Relaxed crystal structures

Ta2Te9 (P-1), relaxed in r2SCAN+rVV10:
{"group": "P-1", "cell": {"a": 8.993, "b": 8.981, "c": 9.123, "alpha": 100.36, "beta": 94.99, "gamma": 92.4}, "sites": [["Ta", "2i", 0.0785, 0.1338, 0.1016], ["Ta", "2i", 0.416, 0.4036, 0.3671], ["Te", "2i", 0.0639, 0.5945, 0.777], ["Te", "2i", 0.0795, 0.834, 0.1728], ["Te", "2i", 0.1232, 0.2788, 0.4198], ["Te", "2i", 0.1751, 0.0181, 0.8137], ["Te", "2i", 0.2315, 0.4233, 0.093], ["Te", "2i", 0.3045, 0.68, 0.5145], ["Te", "2i", 0.3896, 0.0883, 0.2006], ["Te", "2i", 0.4591, 0.3045, 0.6499], ["Te", "2i", 0.4634, 0.6871, 0.9153]]}

Nb2Te9 (P-1), relaxed in r2SCAN+rVV10:
{"group": "P-1", "cell": {"a": 9.001, "b": 8.991, "c": 9.113, "alpha": 99.9, "beta": 94.49, "gamma": 92.21}, "sites": [["Nb", "2i", 0.0796, 0.1341, 0.1021], ["Nb", "2i", 0.4158, 0.4022, 0.3666], ["Te", "2i", 0.0617, 0.5932, 0.7793], ["Te", "2i", 0.0761, 0.835, 0.1736], ["Te", "2i", 0.1202, 0.2803, 0.4201], ["Te", "2i", 0.1772, 0.0158, 0.815], ["Te", "2i", 0.2346, 0.4225, 0.0908], ["Te", "2i", 0.3057, 0.6798, 0.5112], ["Te", "2i", 0.3909, 0.0866, 0.203], ["Te", "2i", 0.4566, 0.3074, 0.6518], ["Te", "2i", 0.4607, 0.6914, 0.9144]]}

Ta2Se9 (P-1), relaxed in r2SCAN+rVV10:
{"group": "P-1", "cell": {"a": 8.201, "b": 8.339, "c": 8.456, "alpha": 99.1, "beta": 94.89, "gamma": 92.14}, "sites": [["Ta", "2i", 0.0839, 0.1375, 0.1022], ["Ta", "2i", 0.4106, 0.4025, 0.3627], ["Se", "2i", 0.0527, 0.5947, 0.7784], ["Se", "2i", 0.0775, 0.84, 0.1739], ["Se", "2i", 0.1113, 0.2864, 0.4148], ["Se", "2i", 0.1659, 0.0259, 0.8097], ["Se", "2i", 0.2298, 0.4266, 0.0888], ["Se", "2i", 0.3105, 0.6822, 0.5065], ["Se", "2i", 0.4028, 0.0957, 0.1913], ["Se", "2i", 0.4651, 0.3034, 0.6441], ["Se", "2i", 0.474, 0.6874, 0.9172]]}

Nb2S9 (P-1), relaxed in r2SCAN+rVV10:
{"group": "P-1", "cell": {"a": 7.793, "b": 7.885, "c": 8.143, "alpha": 98.66, "beta": 94.31, "gamma": 91.11}, "sites": [["Nb", "2i", 0.0867, 0.1409, 0.1042], ["Nb", "2i", 0.4079, 0.3994, 0.3629], ["S", "2i", 0.0602, 0.6052, 0.7629], ["S", "2i", 0.0741, 0.8366, 0.1659], ["S", "2i", 0.1022, 0.2939, 0.4073], ["S", "2i", 0.1497, 0.0367, 0.8068], ["S", "2i", 0.2699, 0.416, 0.0696], ["S", "2i", 0.3218, 0.6886, 0.4969], ["S", "2i", 0.4084, 0.0897, 0.1897], ["S", "2i", 0.4677, 0.3072, 0.6408], ["S", "2i", 0.4913, 0.7067, 0.9153]]}

NbSe4 (P-1), relaxed in r2SCAN+rVV10:
{"group": "P-1", "cell": {"a": 7.373, "b": 5.693, "c": 6.556, "alpha": 90.65, "beta": 101.7, "gamma": 112.46}, "sites": [["Nb", "2i", -0.0004, 0.0003, 0.2283], ["Se", "2i", 0.1858, 0.4059, 0.046], ["Se", "2i", 0.3223, 0.0931, 0.075], ["Se", "2i", 0.1772, 0.7845, 0.5365], ["Se", "2i", 0.2982, 0.2269, 0.5702]]}

Ta2S9 (P-1), relaxed in r2SCAN+rVV10:
{"group": "P-1", "cell": {"a": 7.772, "b": 7.875, "c": 8.141, "alpha": 98.9, "beta": 94.69, "gamma": 91.08}, "sites": [["Ta", "2i", 0.0864, 0.1416, 0.1039], ["Ta", "2i", 0.4063, 0.3997, 0.3629], ["S", "2i", 0.0603, 0.6046, 0.7633], ["S", "2i", 0.0768, 0.8371, 0.1652], ["S", "2i", 0.1039, 0.2929, 0.4076], ["S", "2i", 0.1493, 0.0366, 0.8066], ["S", "2i", 0.2635, 0.4174, 0.0727], ["S", "2i", 0.3206, 0.688, 0.4999], ["S", "2i", 0.4065, 0.0916, 0.1886], ["S", "2i", 0.4691, 0.3071, 0.6399], ["S", "2i", 0.4931, 0.7032, 0.9165]]}
